Relaxed structures from a DFT study of As on Ge's site in Ge4Se3S (P-1)

They can include metastable forms and reference structures, such as a clean host or a free molecule. Learned potentials proposed many of the starting structures, and made any amorphous part.

A periodic cell (AsGe71S18Se54, charge -1), relaxed in r2SCAN+rVV10:
144
Lattice="7.2487 8.5952 -10.8559 7.1351 8.7137 10.8612 10.3895 -8.62 10.8881" pbc="T T T"
S 5.523 6.407 -7.035
Se 7.897 9.335 -6.965
Ge 7.911 6.78 -6.711
Ge 7.568 4.639 -4.123
Ge 10.031 7.597 -4.117
Se 10.093 5.049 -3.838
S 12.417 7.981 -3.779
Se 4.712 2.18 -1.64
Se 10.589 2.171 -1.637
Se 7.125 5.102 -1.636
Se 13.012 5.073 -1.611
Se 9.491 7.958 -1.632
Se 11.918 10.855 -1.616
Ge 13.943 1.847 -1.372
Ge 2.184 1.856 -1.443
Ge 8.067 1.858 -1.418
Ge 4.62 4.715 -1.361
Ge 6.959 7.646 -1.443
Ge 12.854 7.612 -1.41
Ge 11.763 13.402 -1.416
Ge 10.499 4.701 -1.337
Ge 9.402 10.487 -1.347
Ge 6.108 1.021 1.338
Ge 11.925 1.063 1.375
Ge 8.585 3.904 1.438
Ge 10.884 6.829 1.38
Ge 16.708 6.836 1.401
Ge 15.653 12.599 1.372
Ge 17.828 1.067 1.465
Ge 13.31 9.684 1.478
Se 3.591 0.619 1.578
Se 9.417 0.68 1.632
Se 6.051 3.566 1.576
Se 11.801 3.599 1.6
Ge 14.367 3.874 1.579
Se 8.378 6.449 1.632
Se 14.204 6.464 1.648
Se 13.147 12.238 1.641
Se 15.322 0.724 1.709
Se 17.873 3.632 1.745
Se 10.777 9.364 1.651
Se 16.648 9.36 1.675
Se 15.567 15.127 1.659
S 3.292 3.39 3.695
S 4.163 -2.244 3.799
S 10.015 -2.219 3.827
S 8.961 3.547 3.806
S 7.862 9.319 3.817
S 13.733 9.334 3.839
Se 6.466 0.715 3.851
Se 12.296 0.709 3.881
S 14.598 3.596 3.879
Se 5.415 6.434 3.877
Se 11.268 6.467 3.874
Se 17.03 6.588 3.949
Se 10.19 12.263 3.869
Se 16.087 12.264 3.869
Ge 6.53 -1.847 4.137
Ge 3.231 1.009 4.066
Ge 9.002 1.137 4.128
Ge 5.619 3.854 4.067
Ge 11.391 3.901 4.104
As 17.956 4.329 4.118
Ge 7.93 6.885 4.122
Ge 13.793 6.885 4.137
Ge 10.245 9.703 4.137
Ge 12.716 12.691 4.13
Ge 12.395 -1.821 4.163
Ge 14.815 1.29 4.197
Ge 19.587 6.306 4.16
Ge 16.12 9.725 4.15
Ge 16.832 1.828 6.748
Ge 13.474 4.748 6.722
Ge 7.579 4.78 6.743
Ge 9.896 7.574 6.74
Ge 21.626 7.582 6.749
Ge 12.373 10.544 6.735
Ge 18.274 10.514 6.722
Ge 6.195 -3.974 6.754
Ge 12.07 -3.975 6.765
Ge 8.664 -0.997 6.761
Ge 14.525 -0.993 6.759
Ge 5.106 1.812 6.751
Ge 10.988 1.793 6.759
Ge 15.785 7.564 6.786
Ge 19.316 4.767 6.88
Se 8.721 -3.551 7.034
Se 14.594 -3.556 7.033
Se 7.631 2.225 7.03
Se 19.381 2.226 7.045
Se 12.419 7.993 7.029
S 11.047 -0.631 7.098
S 16.909 -0.604 7.079
Se 13.511 2.199 7.063
S 9.959 5.149 7.076
S 15.846 5.143 7.113
S 21.689 5.14 7.108
Se 18.315 7.969 7.062
S 14.756 10.928 7.075
S 20.653 10.913 7.106
Se 10.551 2.24 9.25
Se 7.036 5.138 9.234
Se 12.923 5.116 9.225
Se 9.45 8.026 9.228
Se 9.225 -6.42 9.275
Se 11.636 -3.538 9.264
Se 8.132 -0.652 9.254
Se 14.016 -0.671 9.267
Se 16.42 2.246 9.268
Se 18.785 5.124 9.336
Se 15.332 8.026 9.273
Se 21.222 8.022 9.268
Ge 10.403 4.785 9.445
Ge 9.118 -3.886 9.535
Ge 11.493 -0.992 9.473
Ge 8.045 1.883 9.532
Ge 16.241 4.784 9.481
Ge 12.821 7.645 9.528
Ge 6.935 7.676 9.506
Ge 13.918 1.863 9.576
Ge 18.711 7.678 9.564
Ge 13.157 -4.778 12.202
Ge 14.281 4 12.229
Ge 15.391 -1.795 12.288
Ge 17.78 1.062 12.35
Ge 20.174 3.993 12.262
Ge 10.858 6.793 12.293
Ge 16.713 6.853 12.319
Ge 11.972 1.074 12.436
Ge 22.607 6.894 12.357
Se 12.894 -2.271 12.521
Se 11.767 3.646 12.459
Se 17.66 3.613 12.528
Se 14.186 6.534 12.504
Se 20.081 6.531 12.543
Se 15.256 0.734 12.561
S 12.33 0.863 14.739
Se 14.699 3.695 14.731
Ge 11.389 4.014 14.956
Ge 17.211 4.071 15.011
Ge 14.635 1.12 15.051
Ge 16.868 1.941 17.63
Se 16.914 -0.611 17.898
S 19.264 2.31 17.943

A periodic cell (AsGe71S18Se54, atomic moments summing to 0.6 μB), relaxed in r2SCAN+rVV10:
144
Lattice="7.2487 8.5952 -10.8559 7.1351 8.7137 10.8612 10.3895 -8.62 10.8881" pbc="T T T"
S 5.504 6.398 -7.027
Se 7.851 9.344 -6.969
Ge 7.884 6.782 -6.695
Ge 7.558 4.63 -4.113
Ge 13.432 4.616 -4.096
Ge 10.03 7.596 -4.112
Ge 12.354 10.406 -4.1
Se 10.085 5.041 -3.84
S 12.416 7.979 -3.78
Se 4.712 2.176 -1.627
Se 10.582 2.165 -1.629
Se 7.123 5.082 -1.623
Se 13.004 5.066 -1.607
Se 9.495 7.948 -1.628
Se 11.917 10.845 -1.611
Ge 2.189 1.847 -1.419
Ge 8.059 1.84 -1.419
Ge 13.933 1.832 -1.386
Ge 6.969 7.626 -1.429
Ge 12.847 7.609 -1.41
Ge 11.772 13.391 -1.415
Ge 4.616 4.711 -1.345
Ge 10.491 4.7 -1.336
Ge 9.404 10.485 -1.349
Ge 16.706 6.804 1.313
Ge 6.063 1.046 1.354
Ge 11.898 1.047 1.364
Ge 17.805 1.026 1.437
Ge 10.882 6.821 1.374
Ge 15.638 12.607 1.365
Ge 8.533 3.897 1.457
Ge 14.312 3.867 1.544
Ge 13.299 9.69 1.457
Se 3.551 0.674 1.635
Se 9.397 0.664 1.64
Se 5.986 3.583 1.628
Se 11.762 3.586 1.597
Se 8.374 6.448 1.639
Se 13.136 12.237 1.649
Se 15.301 0.706 1.697
Se 17.795 3.603 1.722
Se 14.219 6.447 1.651
Se 16.658 9.319 1.691
Se 10.777 9.358 1.655
Se 15.555 15.139 1.673
S 4.137 -2.232 3.816
S 10.002 -2.232 3.827
S 3.14 3.535 3.802
S 8.925 3.544 3.817
S 7.863 9.328 3.808
S 13.721 9.333 3.829
Se 6.451 0.712 3.863
Se 12.286 0.7 3.875
S 14.515 3.58 3.871
Se 5.421 6.48 3.86
Se 11.296 6.47 3.874
Se 17.211 6.466 3.861
Se 10.18 12.263 3.867
Se 16.058 12.253 3.871
Ge 6.519 -1.842 4.144
Ge 3.153 1.112 4.128
Ge 8.982 1.132 4.135
Ge 5.516 3.915 4.118
Ge 11.366 3.9 4.106
As 17.486 4.071 4.082
Ge 7.942 6.902 4.129
Ge 13.808 6.892 4.141
Ge 10.245 9.711 4.142
Ge 12.704 12.683 4.143
Ge 12.384 -1.836 4.156
Ge 14.786 1.244 4.189
Ge 16.09 9.713 4.174
Ge 18.588 12.654 4.151
Ge 13.466 4.75 6.733
Ge 12.371 10.537 6.745
Ge 12.067 -3.985 6.778
Ge 8.66 -1.004 6.755
Ge 14.53 -1.01 6.756
Ge 10.979 1.794 6.76
Ge 16.842 1.798 6.781
Ge 7.583 4.775 6.754
Ge 19.349 4.758 6.778
Ge 9.913 7.568 6.753
Ge 15.789 7.556 6.772
Ge 18.261 10.522 6.752
Se 8.712 -3.561 7.021
Se 14.591 -3.568 7.045
Se 7.631 2.22 7.029
Se 13.505 2.2 7.046
Se 19.387 2.206 7.038
Se 12.437 7.987 7.029
Se 18.316 7.97 7.037
S 11.043 -0.634 7.088
S 16.916 -0.623 7.089
S 9.968 5.145 7.081
S 15.853 5.13 7.077
S 21.735 5.132 7.1
S 14.758 10.917 7.071
S 20.642 10.905 7.096
Se 8.128 -0.654 9.248
Se 7.051 5.127 9.245
Se 12.935 5.104 9.237
Se 9.467 8.018 9.246
Se 9.213 -6.42 9.275
Se 11.624 -3.538 9.273
Se 14.008 -0.673 9.255
Se 10.549 2.238 9.256
Se 16.423 2.233 9.276
Se 18.808 5.103 9.269
Se 15.344 8.008 9.255
Se 21.227 8.002 9.272
Ge 10.409 4.785 9.448
Ge 16.274 4.781 9.448
Ge 9.102 -3.884 9.517
Ge 11.485 -0.995 9.456
Ge 8.04 1.883 9.531
Ge 12.835 7.636 9.531
Ge 18.716 7.636 9.544
Ge 6.956 7.661 9.524
Ge 13.915 1.86 9.551
Ge 15.419 -1.787 12.246
Ge 14.283 3.979 12.234
Ge 20.172 3.992 12.249
Ge 13.122 -4.711 12.329
Ge 11.936 1.061 12.32
Ge 17.824 1.076 12.325
Ge 10.834 6.846 12.308
Ge 16.707 6.838 12.315
Ge 22.593 6.876 12.357
Se 12.914 -2.173 12.515
Se 15.297 0.746 12.531
Se 11.773 3.601 12.514
Se 17.662 3.616 12.522
Se 14.181 6.513 12.518
Se 20.069 6.523 12.535
S 12.398 0.699 14.686
Se 14.696 3.644 14.738
Ge 12.501 -1.712 15.007
Ge 14.781 1.098 15.019
Ge 17.221 4.063 15.011
Ge 14.422 -1.037 17.641
Ge 16.881 1.932 17.645
Se 16.945 -0.622 17.909
S 19.268 2.302 17.963

A periodic cell (AsGe31S8Se24, charge +1), relaxed in HSE06:
64
Lattice="-11.7588 0.0165 -0.0215 3.5389 -2.9523 -10.8487 -3.7098 -11.5476 0.0072" pbc="T T T"
Ge -3.506 -10.493 -9.56
Ge -6.972 -7.627 -9.552
Ge -1.164 -7.637 -9.627
Ge -11.751 -13.506 -9.528
Ge -5.88 -13.415 -9.525
Ge -9.264 -10.558 -9.436
Ge 1.345 -4.851 -9.436
Ge -4.539 -4.766 -9.447
Se -0.082 -10.932 -9.267
Se -2.483 -13.863 -9.214
Se -8.372 -13.782 -9.208
Se -5.975 -10.886 -9.182
Se -9.466 -8.038 -9.244
Se -3.639 -7.997 -9.221
Se -1.177 -5.154 -9.183
Se -7.063 -5.1 -9.226
S -8.899 -10.901 -7.068
S -2.923 -10.924 -7.135
Se -0.681 -8.068 -7.079
S -9.959 -5.185 -7.085
S -4.106 -5.113 -7.068
As -0.679 -10.497 -6.952
Se -6.586 -7.948 -7.03
Se -7.632 -2.198 -7.037
Se -1.717 -2.204 -7.026
Ge -8.823 -13.317 -6.715
Ge -6.529 -10.481 -6.688
Ge -9.853 -7.588 -6.744
Ge -4.073 -7.51 -6.688
Ge -7.58 -4.757 -6.737
Ge -1.731 -4.736 -6.695
Ge 0.813 -1.851 -6.732
Ge -10.243 -9.736 -4.107
Ge -4.351 -9.739 -4.105
Ge -2.041 -6.951 -4.106
Ge -7.929 -6.938 -4.134
Ge -11.323 -3.96 -4.132
Ge -5.455 -3.945 -4.129
Ge -9 -1.163 -4.118
Ge -3.117 -1.155 -4.134
Se -11.284 -6.504 -3.85
Se -5.408 -6.5 -3.873
Se -10.186 -12.282 -3.826
Se -4.304 -12.278 -3.836
S -1.973 -9.355 -3.774
S -7.866 -9.344 -3.795
S -8.946 -3.565 -3.785
S -3.072 -3.567 -3.804
Se -11.866 -3.579 -1.66
Se -10.761 -9.365 -1.633
Se -4.893 -9.357 -1.637
Se -8.361 -6.457 -1.639
Se -2.497 -6.457 -1.631
Se -5.971 -3.592 -1.634
Se -9.438 -0.684 -1.64
Se -3.553 -0.686 -1.641
Ge -13.283 -9.7 -1.433
Ge -7.41 -9.706 -1.429
Ge -10.856 -6.839 -1.351
Ge -4.996 -6.827 -1.386
Ge -8.494 -3.919 -1.417
Ge -2.627 -3.921 -1.439
Ge -6.048 -1.061 -1.335
Ge -0.18 -1.07 -1.344

A periodic cell (AsGe31S8Se24, net moment 1 μB), relaxed in HSE06:
64
Lattice="-11.7588 0.0165 -0.0215 3.5389 -2.9523 -10.8487 -3.7098 -11.5476 0.0072" pbc="T T T"
Ge -5.933 -13.439 -9.562
Ge -1.124 -7.657 -9.607
Ge -11.801 -13.431 -9.492
Ge -6.932 -7.654 -9.531
Ge -9.217 -10.594 -9.425
Ge -3.485 -10.618 -9.359
Ge -4.545 -4.805 -9.449
Ge 1.34 -4.788 -9.413
Se -6.037 -10.907 -9.304
Se -8.418 -13.824 -9.249
Se -2.528 -13.804 -9.183
Se -0.048 -10.876 -9.169
Se -9.413 -8.057 -9.24
Se -3.586 -8.051 -9.229
Se -1.178 -5.157 -9.192
Se -7.057 -5.124 -9.224
S -8.808 -10.951 -7.085
Se -0.597 -8.006 -7.059
S -9.94 -5.156 -7.082
S -4.115 -5.156 -7.079
S -3.305 -10.9 -7.031
Se -6.507 -8.026 -7.036
Se -7.637 -2.19 -7.023
Se -1.83 -2.229 -7.049
Ge -6.371 -10.591 -6.794
As -12.08 -10.362 -6.849
Ge -9.835 -7.556 -6.753
Ge -8.804 -13.342 -6.748
Ge -3.051 -13.22 -6.689
Ge -4.016 -7.571 -6.739
Ge -7.573 -4.732 -6.74
Ge -1.76 -4.738 -6.717
Ge -10.223 -9.733 -4.134
Ge -4.355 -9.748 -4.142
Ge -7.914 -6.939 -4.148
Ge -2.043 -6.948 -4.12
Ge -5.455 -3.959 -4.135
Ge 0.417 -3.964 -4.124
Ge -3.135 -1.16 -4.146
Ge -9.035 -1.147 -4.147
Se -11.284 -6.493 -3.855
Se -5.399 -6.5 -3.859
Se -10.206 -12.272 -3.849
Se -4.326 -12.286 -3.821
S -1.979 -9.353 -3.786
S -7.855 -9.337 -3.781
S -3.076 -3.569 -3.799
S -8.963 -3.547 -3.805
Se -10.783 -9.358 -1.656
Se -8.358 -6.45 -1.662
Se -11.87 -3.574 -1.658
Se -3.569 -0.686 -1.651
Se -4.898 -9.358 -1.643
Se -2.49 -6.461 -1.63
Se -5.987 -3.582 -1.648
Se -9.457 -0.677 -1.648
Ge -13.302 -9.688 -1.443
Ge -7.411 -9.701 -1.412
Ge -10.853 -6.831 -1.358
Ge -4.996 -6.832 -1.368
Ge -8.507 -3.921 -1.437
Ge -2.627 -3.929 -1.432
Ge -6.064 -1.052 -1.359
Ge -0.191 -1.066 -1.325

A periodic cell (AsGe31S8Se24, charge -1), relaxed in HSE06:
64
Lattice="-11.7588 0.0165 -0.0215 3.5389 -2.9523 -10.8487 -3.7098 -11.5476 0.0072" pbc="T T T"
Ge -5.888 -13.477 -9.55
Ge -11.804 -13.344 -9.457
Ge -9.19 -10.668 -9.547
Ge -6.955 -7.682 -9.488
Ge -1.13 -7.619 -9.502
Ge -4.546 -4.886 -9.435
Se -8.383 -13.904 -9.296
Se -5.958 -10.934 -9.347
Ge -3.407 -10.616 -9.337
Se -9.437 -8.156 -9.257
Ge 1.38 -4.713 -9.294
Se -2.539 -13.695 -9.218
Se -3.614 -8.033 -9.247
Se -7.069 -5.16 -9.215
Se -1.181 -5.099 -9.205
Se 0.033 -10.807 -9.146
S -8.674 -11.091 -7.202
S -4.105 -5.184 -7.073
S -3.241 -10.861 -7.028
Se -6.53 -8.088 -7.017
Se -0.782 -7.871 -6.959
S -9.993 -5.004 -7.039
Se -7.597 -2.167 -7.021
Se -1.811 -2.214 -7.043
Ge -6.268 -10.661 -6.846
As -11.577 -10.083 -6.806
Ge -9.994 -8.063 -6.781
Ge -4.029 -7.613 -6.756
Ge -5.038 -1.891 -6.822
Ge -3.004 -13.17 -6.724
Ge -7.697 -4.715 -6.741
Ge -1.738 -4.737 -6.739
Ge -7.96 -6.924 -4.194
Ge -5.472 -3.967 -4.156
Ge 0.417 -3.967 -4.168
Ge -3.14 -1.163 -4.159
Ge -9.041 -1.131 -4.204
Ge -4.377 -9.742 -4.138
Ge -2.072 -6.93 -4.122
Ge -10.265 -9.735 -4.034
Se -5.435 -6.505 -3.855
Se -10.215 -12.26 -3.834
Se -4.338 -12.278 -3.806
S -7.91 -9.33 -3.759
S -2.017 -9.33 -3.767
Se -11.306 -6.491 -3.844
S -3.091 -3.566 -3.792
S -8.968 -3.535 -3.82
Se -8.391 -6.431 -1.691
Se -11.879 -3.57 -1.677
Se -6.004 -3.587 -1.66
Se -9.471 -0.664 -1.682
Se -3.581 -0.683 -1.66
Se -10.826 -9.337 -1.604
Se -4.928 -9.343 -1.64
Se -2.519 -6.453 -1.628
Ge -8.53 -3.907 -1.451
Ge -13.353 -9.687 -1.432
Ge -7.435 -9.703 -1.392
Ge -10.88 -6.788 -1.353
Ge -5.027 -6.817 -1.357
Ge -2.635 -3.917 -1.423
Ge -6.073 -1.067 -1.346
Ge -0.192 -1.067 -1.303

A periodic cell (AsGe31S8Se24, charge +1), relaxed in DD-RSH-CAM:
64
Lattice="-11.7588 0.0165 -0.0215 3.5389 -2.9523 -10.8487 -3.7098 -11.5476 0.0072" pbc="T T T"
Ge -3.51 -10.5 -9.567
Ge -6.972 -7.626 -9.56
Ge -1.163 -7.627 -9.639
Ge -11.749 -13.501 -9.539
Ge -5.879 -13.414 -9.535
Ge -9.263 -10.567 -9.439
Ge 1.347 -4.859 -9.439
Ge -4.537 -4.771 -9.45
Se -0.083 -10.924 -9.27
Se -2.483 -13.869 -9.214
Se -8.373 -13.785 -9.206
Se -5.983 -10.884 -9.182
Se -9.467 -8.045 -9.243
Se -3.636 -8.001 -9.216
Se -7.066 -5.093 -9.227
Se -1.179 -5.142 -9.184
S -8.898 -10.896 -7.062
S -2.918 -10.917 -7.134
Se -0.686 -8.078 -7.086
S -9.958 -5.178 -7.08
S -4.108 -5.108 -7.062
Se -6.59 -7.949 -7.029
Se -7.638 -2.202 -7.038
Se -1.72 -2.206 -7.026
As -0.67 -10.509 -6.939
Ge -8.827 -13.314 -6.705
Ge -6.527 -10.483 -6.674
Ge -9.86 -7.584 -6.737
Ge -4.074 -7.506 -6.676
Ge -7.579 -4.76 -6.726
Ge -1.731 -4.739 -6.682
Ge 0.814 -1.842 -6.726
Ge -10.245 -9.729 -4.118
Ge -4.352 -9.735 -4.116
Ge -2.039 -6.957 -4.116
Ge -7.93 -6.942 -4.144
Ge -11.325 -3.956 -4.144
Ge -5.457 -3.94 -4.141
Ge -8.999 -1.169 -4.124
Ge -3.115 -1.159 -4.144
Se -5.405 -6.497 -3.874
Se -10.182 -12.276 -3.824
Se -4.299 -12.274 -3.835
S -7.866 -9.351 -3.801
S -1.972 -9.362 -3.781
Se -11.282 -6.501 -3.848
S -8.947 -3.571 -3.788
S -3.072 -3.572 -3.811
Se -11.865 -3.586 -1.658
Se -10.757 -9.373 -1.63
Se -4.892 -9.361 -1.637
Se -8.356 -6.452 -1.64
Se -2.494 -6.452 -1.633
Se -5.969 -3.599 -1.63
Se -9.437 -0.68 -1.64
Se -3.552 -0.682 -1.642
Ge -13.286 -9.693 -1.43
Ge -7.412 -9.699 -1.425
Ge -4.995 -6.828 -1.379
Ge -8.496 -3.912 -1.408
Ge -2.631 -3.914 -1.436
Ge -10.853 -6.844 -1.341
Ge -6.048 -1.065 -1.324
Ge -0.182 -1.074 -1.334

A periodic cell (AsGe31S8Se24, net moment 1 μB), relaxed in DD-RSH-CAM:
64
Lattice="-11.7588 0.0165 -0.0215 3.5389 -2.9523 -10.8487 -3.7098 -11.5476 0.0072" pbc="T T T"
Ge -5.934 -13.439 -9.574
Ge -1.126 -7.66 -9.618
Ge -11.801 -13.43 -9.502
Ge -6.936 -7.655 -9.541
Ge -4.542 -4.808 -9.452
Ge -9.215 -10.598 -9.426
Ge -3.482 -10.618 -9.362
Ge 1.342 -4.79 -9.416
Se -6.037 -10.904 -9.305
Se -8.42 -13.824 -9.248
Se -2.531 -13.803 -9.182
Se -0.05 -10.875 -9.169
Se -9.419 -8.058 -9.24
Se -3.591 -8.05 -9.229
Se -1.179 -5.156 -9.191
Se -7.058 -5.123 -9.224
S -8.808 -10.949 -7.077
Se -0.603 -8.006 -7.058
S -9.941 -5.156 -7.077
S -4.117 -5.155 -7.074
S -3.3 -10.893 -7.027
Se -6.511 -8.024 -7.035
Se -7.639 -2.187 -7.023
Se -1.83 -2.225 -7.049
Ge -6.369 -10.592 -6.785
As -12.081 -10.364 -6.842
Ge -8.803 -13.34 -6.736
Ge -3.048 -13.217 -6.677
Ge -9.838 -7.557 -6.742
Ge -4.017 -7.57 -6.727
Ge -7.574 -4.731 -6.731
Ge -1.76 -4.737 -6.706
Ge -4.354 -9.749 -4.153
Ge -7.914 -6.941 -4.16
Ge -3.135 -1.162 -4.159
Ge -9.037 -1.149 -4.158
Ge -10.223 -9.733 -4.145
Ge -2.043 -6.951 -4.131
Ge -5.455 -3.959 -4.146
Ge 0.417 -3.964 -4.134
Se -11.281 -6.495 -3.855
Se -5.395 -6.503 -3.86
Se -10.204 -12.275 -3.85
Se -4.324 -12.29 -3.821
S -1.978 -9.355 -3.791
S -7.855 -9.338 -3.786
S -3.075 -3.571 -3.804
S -8.962 -3.547 -3.809
Se -10.783 -9.359 -1.656
Se -8.354 -6.449 -1.664
Se -11.869 -3.575 -1.657
Se -3.565 -0.686 -1.652
Se -4.897 -9.359 -1.643
Se -2.487 -6.461 -1.63
Se -5.985 -3.583 -1.647
Se -9.454 -0.677 -1.648
Ge -13.305 -9.685 -1.44
Ge -7.414 -9.698 -1.408
Ge -4.995 -6.831 -1.359
Ge -8.51 -3.918 -1.433
Ge -2.63 -3.927 -1.428
Ge -10.851 -6.83 -1.347
Ge -6.063 -1.051 -1.349
Ge -0.189 -1.064 -1.313

A periodic cell (AsGe31S8Se24, charge -1), relaxed in DD-RSH-CAM:
64
Lattice="-11.7588 0.0165 -0.0215 3.5389 -2.9523 -10.8487 -3.7098 -11.5476 0.0072" pbc="T T T"
Ge -5.889 -13.478 -9.56
Ge -11.806 -13.345 -9.469
Ge -9.191 -10.669 -9.547
Ge -6.955 -7.684 -9.497
Ge -1.13 -7.622 -9.512
Ge -4.544 -4.889 -9.437
Se -8.386 -13.903 -9.294
Se -5.96 -10.932 -9.349
Ge -3.405 -10.618 -9.339
Se -9.44 -8.151 -9.261
Ge 1.379 -4.716 -9.298
Se -2.544 -13.695 -9.217
Se -3.618 -8.032 -9.246
Se -7.071 -5.16 -9.214
Se -1.183 -5.099 -9.204
Se 0.026 -10.809 -9.149
S -8.675 -11.086 -7.193
S -4.106 -5.183 -7.067
S -3.238 -10.854 -7.024
Se -6.535 -8.086 -7.015
Se -0.782 -7.869 -6.955
S -9.997 -5.011 -7.036
Se -7.6 -2.166 -7.022
Se -1.811 -2.209 -7.042
Ge -6.264 -10.663 -6.837
As -11.575 -10.084 -6.797
Ge -9.987 -8.05 -6.776
Ge -5.036 -1.889 -6.811
Ge -3.001 -13.165 -6.712
Ge -4.029 -7.613 -6.745
Ge -7.697 -4.716 -6.731
Ge -1.738 -4.739 -6.727
Ge -7.961 -6.924 -4.207
Ge -5.472 -3.969 -4.166
Ge 0.418 -3.968 -4.178
Ge -3.14 -1.165 -4.171
Ge -9.042 -1.132 -4.218
Ge -4.377 -9.743 -4.147
Ge -2.072 -6.933 -4.133
Ge -10.266 -9.737 -4.04
Se -5.432 -6.509 -3.855
Se -10.212 -12.263 -3.835
Se -4.335 -12.281 -3.805
S -7.912 -9.331 -3.764
S -2.016 -9.333 -3.773
Se -11.303 -6.495 -3.842
S -3.09 -3.568 -3.797
S -8.966 -3.535 -3.826
Se -8.387 -6.429 -1.693
Se -11.877 -3.572 -1.676
Se -6.002 -3.589 -1.66
Se -9.468 -0.663 -1.684
Se -3.577 -0.684 -1.662
Se -10.826 -9.338 -1.604
Se -4.927 -9.344 -1.639
Se -2.516 -6.453 -1.629
Ge -13.357 -9.683 -1.429
Ge -7.437 -9.701 -1.388
Ge -8.532 -3.903 -1.448
Ge -2.637 -3.915 -1.42
Ge -10.878 -6.787 -1.341
Ge -5.027 -6.816 -1.347
Ge -6.071 -1.068 -1.336
Ge -0.19 -1.066 -1.291
